Relaxed structures: F-43m ZnS(110) on Pmc21 AlInN2(100) [wurtzite (11-20)]

3 cells of ZnS(110) on 2 of AlInN2(100), with [001] along [001]; the film is strained by +1.2% and +0.0% in the plane and −0.2% along its normal. The learned potential PET-MAD placed the film on the substrate, for up to three pairs of terminations. DFT then relaxed up to 6 Å on each side of the interface, with the rest of the substrate held and the rest of the film rigid, and the same atoms of each slab alone.

The strained slab of F-43m ZnS(110) alone (30 S and 30 Zn atoms), relaxed in r2SCAN+rVV10:
60
Lattice="5.3682 0 0 0 11.5243 0 0 0 30.72" pbc="T T F"
S 3.995 1.449 6.724
S 3.993 5.29 6.725
S 3.995 9.132 6.723
Zn 2.959 3.37 7.278
Zn 2.96 7.213 7.276
Zn 2.96 11.054 7.277
Zn 5.26 1.446 8.654
Zn 5.26 5.288 8.654
Zn 5.26 9.129 8.654
S 1.223 3.367 8.751
S 1.224 7.209 8.751
S 1.224 11.049 8.751
S 3.926 1.442 10.609
S 3.926 5.283 10.609
S 3.926 9.124 10.609
Zn 2.59 3.362 10.651
Zn 2.59 7.203 10.651
Zn 2.59 11.045 10.651
Zn 5.262 1.434 12.52
S 1.224 3.355 12.52
Zn 5.262 5.276 12.52
S 1.224 7.196 12.52
Zn 5.262 9.117 12.52
S 1.224 11.038 12.52
S 3.908 1.434 14.414
Zn 2.578 3.355 14.415
S 3.908 5.276 14.414
Zn 2.578 7.196 14.415
S 3.908 9.117 14.414
Zn 2.578 11.038 14.415
Zn 5.262 1.434 16.309
S 1.224 3.355 16.309
Zn 5.262 5.276 16.309
S 1.224 7.196 16.309
Zn 5.262 9.117 16.309
S 1.224 11.038 16.309
S 3.908 1.434 18.203
Zn 2.578 3.355 18.204
S 3.908 5.276 18.203
Zn 2.578 7.196 18.204
S 3.908 9.117 18.203
Zn 2.578 11.038 18.204
Zn 5.271 1.442 20.072
S 1.239 3.362 20.115
Zn 5.271 5.283 20.072
S 1.239 7.203 20.115
Zn 5.271 9.124 20.072
S 1.239 11.045 20.115
S 3.905 1.446 21.974
S 3.905 5.288 21.974
S 3.905 9.129 21.974
Zn 2.573 3.367 22.069
Zn 2.573 7.209 22.069
Zn 2.573 11.05 22.069
Zn 0.272 1.449 23.444
Zn 0.272 5.29 23.444
Zn 0.272 9.132 23.444
S 1.308 3.369 23.997
S 1.308 7.21 23.997
S 1.308 11.052 23.997

The interface (24 Al, 24 In, 48 N, 30 S and 30 Zn atoms), relaxed in r2SCAN+rVV10:
156
Lattice="5.3682 0 0 0 11.5243 0 0 0 50.4" pbc="T T F"
In 2.756 0.914 6.717
N 4.811 1.071 6.675
N 2.125 4.695 6.678
In 0.07 4.851 6.714
In 2.756 6.677 6.717
N 4.811 6.833 6.675
N 2.125 10.457 6.678
In 0.07 10.613 6.714
Al 5.357 1.952 8.236
N 1.869 2.113 8.221
N 4.555 3.653 8.22
Al 2.674 3.813 8.237
Al 5.357 7.714 8.236
N 1.869 7.875 8.221
N 4.555 9.415 8.22
Al 2.674 9.576 8.237
In 2.675 1.01 9.899
N 4.859 1.095 9.903
N 2.175 4.669 9.904
In 5.359 4.753 9.9
In 2.675 6.772 9.899
N 4.859 6.857 9.903
N 2.175 10.431 9.904
In 5.359 10.515 9.9
Al 0.011 1.957 11.536
N 1.888 2.109 11.536
N 4.572 3.653 11.536
Al 2.695 3.805 11.536
Al 0.011 7.719 11.536
N 1.888 7.871 11.536
N 4.572 9.415 11.536
Al 2.695 9.568 11.536
In 2.688 1.014 13.18
N 4.87 1.093 13.18
In 0.004 4.748 13.18
N 2.185 4.669 13.18
In 2.688 6.776 13.18
N 4.87 6.855 13.18
N 2.185 10.431 13.18
In 0.004 10.511 13.18
Al 0.011 1.957 14.824
N 1.888 2.109 14.824
N 4.572 3.653 14.824
Al 2.695 3.805 14.824
Al 0.011 7.719 14.824
N 1.888 7.871 14.824
N 4.572 9.415 14.824
Al 2.695 9.568 14.824
In 2.688 1.014 16.468
N 4.87 1.093 16.468
In 0.004 4.748 16.468
N 2.185 4.669 16.468
In 2.688 6.776 16.468
N 4.87 6.855 16.468
N 2.185 10.431 16.468
In 0.004 10.511 16.468
Al 0.011 1.957 18.112
N 1.888 2.109 18.112
N 4.572 3.653 18.112
Al 2.695 3.805 18.112
Al 0.011 7.719 18.112
N 1.888 7.871 18.112
N 4.572 9.415 18.112
Al 2.695 9.568 18.112
In 2.688 1.014 19.756
N 4.87 1.093 19.756
In 0.004 4.748 19.756
N 2.185 4.669 19.756
In 2.688 6.776 19.756
N 4.87 6.855 19.756
N 2.185 10.431 19.756
In 0.004 10.511 19.756
Al 0.035 1.971 21.388
N 1.91 2.089 21.383
N 4.604 3.682 21.449
Al 2.711 3.787 21.385
Al 0.01 7.738 21.351
N 1.879 7.892 21.375
Al 2.683 9.582 21.403
N 4.573 9.442 21.451
N 4.868 1.098 23.025
N 2.191 4.698 22.976
In 2.683 6.731 22.974
N 4.834 6.855 22.983
In 2.703 1.02 23.098
N 2.148 10.424 23.072
In 5.338 10.575 23.118
In 0.029 4.737 23.171
Al 0.032 7.938 24.345
N 1.903 2.228 24.517
Al 0.135 2.023 24.56
Al 2.716 3.786 24.56
N 1.828 7.784 24.559
Al 2.627 9.452 24.621
N 4.532 3.631 24.786
N 4.469 9.453 24.834
S 1.583 4.976 26.455
Zn 1.949 7.226 26.457
Zn 4.904 10.454 26.575
S 0.357 1.175 26.742
Zn 5.013 3.626 26.702
S 1.615 9.513 26.812
Zn 2.278 1.228 28.213
S 3.848 7.077 28.327
S 3.717 3.194 28.526
Zn 2.55 5.153 28.625
S 3.797 10.93 28.596
Zn 2.643 8.996 28.856
S 1.171 1.335 30.337
Zn 5.096 7.049 30.341
Zn 5.132 3.172 30.375
S 1.059 5.145 30.378
Zn 5.192 11.001 30.415
S 1.03 8.979 30.453
Zn 2.451 1.31 32.276
S 3.781 3.231 32.275
Zn 2.451 5.152 32.276
S 3.781 7.072 32.275
Zn 2.451 8.993 32.276
S 3.781 10.914 32.275
S 1.097 1.31 34.17
Zn 5.136 3.231 34.171
S 1.097 5.152 34.17
Zn 5.136 7.072 34.171
S 1.097 8.993 34.17
Zn 5.136 10.914 34.171
Zn 2.451 1.31 36.065
S 3.781 3.231 36.064
Zn 2.451 5.152 36.065
S 3.781 7.072 36.064
Zn 2.451 8.993 36.065
S 3.781 10.914 36.064
S 1.097 1.31 37.959
Zn 5.136 3.231 37.959
S 1.097 5.152 37.959
Zn 5.136 7.072 37.959
S 1.097 8.993 37.959
Zn 5.136 10.914 37.959
Zn 2.46 1.317 39.827
Zn 2.46 5.159 39.827
Zn 2.46 9 39.827
S 3.796 3.238 39.871
S 3.796 7.079 39.871
S 3.796 10.921 39.871
S 1.094 1.322 41.73
S 1.094 5.164 41.73
S 1.094 9.005 41.73
Zn 5.13 3.243 41.824
Zn 5.13 7.084 41.824
Zn 5.13 10.926 41.824
Zn 2.829 1.325 43.2
Zn 2.829 5.166 43.2
Zn 2.829 9.008 43.2
S 3.865 3.245 43.753
S 3.865 7.086 43.753
S 3.865 10.928 43.753
